Relaxed structures from a DFT study of a neutral P atom on Ge's site in clean Ge(001)-2×1, strained by −3.0% in its plane

They can include metastable forms and reference structures, such as a clean host or a free molecule. Learned potentials proposed many of the starting structures, and made any amorphous part.

A slab (Ge111H16P), relaxed in r2SCAN+rVV10 with the first 32 atoms held:
128
Lattice="10.975 0 0 0 10.975 0 0 0 32.5" pbc="T T F"
H 3.304 0.56 6
H 8.791 0.56 6
H 4.928 2.184 6
H 10.415 2.184 6
H 0.56 3.304 6
H 6.047 3.304 6
H 2.184 4.928 6
H 7.671 4.928 6
H 3.304 6.047 6
H 8.791 6.047 6
H 4.928 7.671 6
H 10.415 7.671 6
H 0.56 8.791 6
H 6.047 8.791 6
H 2.184 10.415 6
H 7.671 10.415 6
Ge 4.116 1.372 7.026
Ge 9.603 1.372 7.026
Ge 1.372 4.116 7.026
Ge 6.859 4.116 7.026
Ge 4.116 6.859 7.026
Ge 9.603 6.859 7.026
Ge 1.372 9.603 7.026
Ge 6.859 9.603 7.026
Ge 0 0 8.47
Ge 5.487 0 8.47
Ge 2.744 2.744 8.47
Ge 8.231 2.744 8.47
Ge 0 5.487 8.47
Ge 5.487 5.487 8.47
Ge 2.744 8.231 8.47
Ge 8.231 8.231 8.47
Ge 1.371 1.371 9.902
Ge 6.861 1.381 9.917
Ge 4.115 4.116 9.904
Ge 9.595 4.114 9.909
Ge 1.381 6.86 9.916
Ge 6.859 6.859 9.898
Ge 4.115 9.595 9.91
Ge 9.604 9.604 9.908
Ge 8.232 0.002 11.35
Ge 10.972 2.742 11.338
Ge 8.226 5.504 11.349
Ge 0.003 8.232 11.35
Ge 5.504 8.226 11.349
Ge 2.742 10.972 11.338
Ge 5.469 2.749 11.362
Ge 2.749 5.469 11.362
Ge 4.109 1.357 12.79
Ge 9.598 1.385 12.786
Ge 1.357 4.107 12.79
Ge 6.853 4.132 12.812
Ge 4.132 6.853 12.812
Ge 9.609 6.855 12.789
Ge 1.386 9.598 12.786
Ge 6.855 9.608 12.789
Ge 0.003 0.003 14.23
Ge 2.739 2.738 14.219
P 5.487 5.487 14.221
Ge 10.969 5.48 14.236
Ge 8.213 8.212 14.214
Ge 5.481 10.968 14.236
Ge 8.237 2.757 14.261
Ge 2.758 8.236 14.262
Ge 4.131 4.13 15.64
Ge 1.373 1.372 15.704
Ge 6.861 1.361 15.663
Ge 9.617 4.116 15.708
Ge 6.836 6.834 15.677
Ge 1.362 6.86 15.664
Ge 4.117 9.615 15.709
Ge 9.593 9.592 15.658
Ge 5.505 2.751 17.086
Ge 2.752 5.504 17.087
Ge 8.215 5.462 17.147
Ge 5.464 8.213 17.146
Ge 10.968 8.233 17.096
Ge 8.234 10.967 17.096
Ge 2.736 0 17.161
Ge 0.001 2.734 17.16
Ge 9.577 1.345 18.574
Ge 4.125 1.409 18.558
Ge 1.41 4.124 18.558
Ge 6.838 4.084 18.586
Ge 4.085 6.836 18.586
Ge 9.603 6.886 18.556
Ge 1.347 9.575 18.575
Ge 6.888 9.601 18.555
Ge 5.503 0.012 19.98
Ge 8.187 2.687 20.031
Ge 2.788 2.788 20.03
Ge 0.014 5.501 19.981
Ge 5.464 5.463 20.017
Ge 2.688 8.185 20.032
Ge 8.271 8.27 20.029
Ge 10.95 10.95 20.012
Ge 1.374 1.376 21.372
Ge 9.6 4.105 21.365
Ge 6.862 6.863 21.379
Ge 4.105 9.601 21.365
Ge 6.829 1.333 21.543
Ge 1.335 6.827 21.544
Ge 4.133 4.133 21.558
Ge 9.621 9.619 21.554
Ge 10.969 2.738 22.792
Ge 8.229 5.478 22.79
Ge 5.479 8.231 22.79
Ge 2.738 10.971 22.79
Ge 5.481 2.728 23.025
Ge 2.73 5.481 23.027
Ge 10.967 8.22 23.029
Ge 8.222 10.965 23.028
Ge 3.962 1.404 24.395
Ge 9.555 1.511 24.391
Ge 1.407 3.96 24.398
Ge 7.001 4.061 24.387
Ge 9.451 6.89 24.397
Ge 4.064 7.002 24.388
Ge 6.895 9.448 24.398
Ge 1.514 9.553 24.39
Ge 0.677 0.675 25.199
Ge 10.279 4.787 25.199
Ge 6.162 6.16 25.189
Ge 4.797 10.282 25.204
Ge 2.345 2.341 26.057
Ge 8.61 3.121 26.055
Ge 7.827 7.823 26.053
Ge 3.127 8.613 26.053

A slab (Ge111H16P), relaxed in r2SCAN+rVV10 with the first 32 atoms held:
128
Lattice="10.975 0 0 0 10.975 0 0 0 32.5" pbc="T T F"
H 3.304 0.56 6
H 8.791 0.56 6
H 4.928 2.184 6
H 10.415 2.184 6
H 0.56 3.304 6
H 6.047 3.304 6
H 2.184 4.928 6
H 7.671 4.928 6
H 3.304 6.047 6
H 8.791 6.047 6
H 4.928 7.671 6
H 10.415 7.671 6
H 0.56 8.791 6
H 6.047 8.791 6
H 2.184 10.415 6
H 7.671 10.415 6
Ge 4.116 1.372 7.026
Ge 9.603 1.372 7.026
Ge 1.372 4.116 7.026
Ge 6.859 4.116 7.026
Ge 4.116 6.859 7.026
Ge 9.603 6.859 7.026
Ge 1.372 9.603 7.026
Ge 6.859 9.603 7.026
Ge 0 0 8.47
Ge 5.487 0 8.47
Ge 2.744 2.744 8.47
Ge 8.231 2.744 8.47
Ge 0 5.487 8.47
Ge 5.487 5.487 8.47
Ge 2.744 8.231 8.47
Ge 8.231 8.231 8.47
Ge 1.372 1.371 9.902
Ge 6.861 1.38 9.916
Ge 4.116 4.116 9.904
Ge 9.595 4.115 9.91
Ge 1.38 6.861 9.916
Ge 6.859 6.859 9.898
Ge 4.115 9.594 9.91
Ge 9.604 9.604 9.908
Ge 10.973 2.743 11.337
Ge 8.226 5.505 11.35
Ge 5.505 8.226 11.35
Ge 2.744 10.973 11.337
Ge 8.233 0.003 11.351
Ge 5.47 2.749 11.361
Ge 2.749 5.47 11.361
Ge 0.004 8.233 11.351
Ge 4.111 1.356 12.79
Ge 9.601 1.386 12.787
Ge 1.357 4.11 12.79
Ge 6.852 4.132 12.812
Ge 4.133 6.852 12.812
Ge 9.61 6.855 12.79
Ge 1.387 9.6 12.786
Ge 6.856 9.609 12.79
Ge 0.014 0.013 14.234
Ge 2.749 2.748 14.214
P 5.5 5.499 14.225
Ge 10.965 5.477 14.239
Ge 8.222 8.221 14.214
Ge 5.478 10.964 14.239
Ge 8.233 2.753 14.259
Ge 2.754 8.233 14.259
Ge 4.139 4.138 15.636
Ge 1.386 1.385 15.705
Ge 6.861 1.36 15.663
Ge 9.612 4.111 15.709
Ge 6.849 6.847 15.682
Ge 1.361 6.86 15.663
Ge 4.113 9.61 15.709
Ge 9.601 9.599 15.659
Ge 5.512 2.759 17.085
Ge 2.76 5.511 17.085
Ge -0.001 8.239 17.097
Ge 5.471 8.222 17.15
Ge 8.24 10.973 17.096
Ge 2.743 0.006 17.161
Ge 0.008 2.741 17.161
Ge 8.224 5.469 17.15
Ge 9.591 1.344 18.575
Ge 4.14 1.41 18.558
Ge 1.412 4.138 18.557
Ge 6.838 4.097 18.587
Ge 4.099 6.837 18.587
Ge 9.618 6.886 18.559
Ge 1.347 9.588 18.575
Ge 6.889 9.616 18.558
Ge 5.539 0.05 20.003
Ge 8.221 2.721 20.011
Ge 2.772 2.77 20.01
Ge 5.447 5.445 20.037
Ge 0.053 5.537 20.004
Ge 2.723 8.219 20.012
Ge 8.255 8.254 20.01
Ge 10.935 10.933 20.034
Ge 1.371 1.371 21.373
Ge 9.623 4.127 21.363
Ge 6.857 6.859 21.378
Ge 4.127 9.624 21.364
Ge 6.885 1.389 21.546
Ge 1.391 6.884 21.548
Ge 4.096 4.096 21.56
Ge 9.585 9.583 21.556
Ge 2.752 0.009 22.793
Ge 0.007 2.751 22.793
Ge 8.245 5.493 22.787
Ge 5.491 8.246 22.79
Ge 8.234 0.003 23.03
Ge 5.494 2.742 23.028
Ge 2.742 5.493 23.03
Ge 0.004 8.233 23.032
Ge 4.164 1.229 24.4
Ge 9.757 1.333 24.392
Ge 1.229 4.16 24.399
Ge 6.83 4.264 24.384
Ge 9.65 6.715 24.398
Ge 4.265 6.826 24.389
Ge 6.717 9.648 24.398
Ge 1.34 9.754 24.391
Ge 2.062 2.059 25.203
Ge 8.925 3.432 25.2
Ge 7.551 7.549 25.201
Ge 3.44 8.926 25.2
Ge 5.883 5.879 26.042
Ge 0.395 0.391 26.054
Ge 10.589 5.099 26.06
Ge 5.106 10.591 26.062
